Relaxed structures: La4Si3

One point defect at a time was put into La4Si3: Si vacancy; La vacancy; N interstitial. The perfect cell has 28 atoms. Its lattice was held, and the atoms relaxed.

La4Si3 (I-43d), relaxed in PBEsol:
{"group": "I-43d", "cell": {"a": 9.154}, "sites": [["La", "16c", 0.0704, 0.0704, 0.0704], ["Si", "12a", 0, 0.25, 0.375]]}

A neutral Si vacancy in La4Si3 (I-43d), 28-atom cell, relaxed in r2SCAN:
{"group": "P-4", "cell": {"a": 9.347, "c": 9.347}, "sites": [["La", "4h", 0.0693, 0.3216, 0.5508], ["La", "4h", 0.0742, 0.1865, 0.1801], ["La", "4h", 0.1818, 0.5633, 0.9381], ["La", "4h", 0.3161, 0.5676, 0.3059], ["Si", "1c", 0.5, 0.5, 0], ["Si", "2g", 0, 0.5, 0.2461], ["Si", "4h", 0.1238, 0.2456, 0.8665], ["Si", "4h", 0.2453, 0.6275, 0.6214]]}

A neutral Si vacancy in La4Si3 (I-43d), 28-atom cell, relaxed in PBEsol:
{"group": "P-4", "cell": {"a": 9.154, "c": 9.154}, "sites": [["La", "4h", 0.0731, 0.3236, 0.5483], ["La", "4h", 0.0776, 0.1836, 0.1842], ["La", "4h", 0.1787, 0.5681, 0.943], ["La", "4h", 0.3201, 0.5705, 0.3038], ["Si", "1c", 0.5, 0.5, 0], ["Si", "2g", 0, 0.5, 0.2468], ["Si", "4h", 0.1246, 0.2453, 0.8672], ["Si", "4h", 0.2449, 0.625, 0.6224]]}

A neutral La vacancy in La4Si3 (I-43d), 28-atom cell, relaxed in r2SCAN:
{"group": "R3", "cell": {"a": 13.219, "c": 16.189}, "sites": [["La", "3a", 0, 0, 0.4171], ["La", "3a", 0, 0, 0.6785], ["La", "3a", 0, 0, 0.9347], ["La", "9b", 0.0412, 0.4522, 0.0237], ["La", "9b", 0.0483, 0.5971, 0.2659], ["La", "9b", 0.0485, 0.4589, 0.5235], ["La", "9b", 0.0706, 0.8179, 0.1163], ["Si", "9b", 0.1577, 0.7149, 0.9705], ["Si", "9b", 0.1616, 0.4441, 0.7004], ["Si", "9b", 0.1656, 0.456, 0.2046], ["Si", "9b", 0.1725, 0.7088, 0.4584]]}

A neutral La vacancy in La4Si3 (I-43d), 28-atom cell, relaxed in PBEsol:
{"group": "R3", "cell": {"a": 12.945, "c": 15.855}, "sites": [["La", "3a", 0, 0, 0.4131], ["La", "3a", 0, 0, 0.6737], ["La", "3a", 0, 0, 0.9309], ["La", "9b", 0.0421, 0.449, 0.0242], ["La", "9b", 0.0508, 0.6011, 0.2658], ["La", "9b", 0.0523, 0.4583, 0.5246], ["La", "9b", 0.0669, 0.8191, 0.1192], ["Si", "9b", 0.1563, 0.7163, 0.9728], ["Si", "9b", 0.1623, 0.4436, 0.7006], ["Si", "9b", 0.165, 0.4564, 0.2034], ["Si", "9b", 0.1706, 0.7077, 0.457]]}

A neutral N interstitial in La4Si3 (I-43d), 28-atom cell, relaxed in r2SCAN:
29
Lattice="9.3469 0 0 0 0 -9.3469 0 9.3469 0" pbc="T T T"
Si 2.419 8.14 -9.342
La 4.17 5.355 -8.725
La 5.387 8.776 -8.746
Si 4.802 2.379 -8.193
La 7.864 2.898 -7.826
La 1.843 1.775 -7.518
Si 1.332 4.777 -6.964
Si 8.196 9.323 -7.033
La 7.697 6.375 -6.407
La 1.808 7.68 -6.376
Si 4.76 7.044 -5.837
La 5.371 0.658 -5.304
La 4.097 4.095 -5.312
Si 7.069 3.509 -4.771
Si 2.414 1.161 -4.543
La 8.771 0.621 -4.129
La 0.653 4.135 -4.114
Si 0.074 7.066 -3.464
La 6.501 6.436 -2.941
La 3.038 7.687 -2.949
Si 5.905 0.008 -2.346
Si 3.478 4.701 -2.329
La 6.177 3.008 -1.866
La 2.759 1.795 -1.557
Si 9.083 2.505 -1.595
La 0.716 5.206 -0.578
La 8.872 8.925 -0.629
N 0.671 2.238 -0.128
Si 7.114 5.899 -0.006

A neutral N interstitial in La4Si3 (I-43d), 28-atom cell, relaxed in PBEsol:
29
Lattice="9.1537 0 0 0 0 -9.1537 0 9.1537 0" pbc="T T T"
Si 2.362 7.962 -9.136
La 4.06 5.277 -8.514
La 5.303 8.553 -8.529
Si 4.708 2.326 -8.018
La 7.729 2.871 -7.699
La 1.792 1.66 -7.353
Si 8.029 9.12 -6.887
Si 1.302 4.665 -6.846
La 7.577 6.216 -6.24
La 1.742 7.531 -6.196
Si 4.667 6.899 -5.713
La 5.296 0.682 -5.229
La 3.986 3.981 -5.234
Si 6.931 3.438 -4.672
Si 2.36 1.152 -4.419
La 8.545 0.619 -4.026
La 0.681 4.026 -4.031
Si 0.081 6.912 -3.372
La 6.325 6.276 -2.917
La 3.013 7.563 -2.906
Si 5.788 0.027 -2.289
Si 3.395 4.621 -2.293
La 6.021 3 -1.799
Si 8.886 2.485 -1.606
La 2.739 1.737 -1.485
La 8.656 8.751 -0.652
La 0.729 5.14 -0.606
N 0.615 2.122 -0.132
Si 6.97 5.788 -0.013
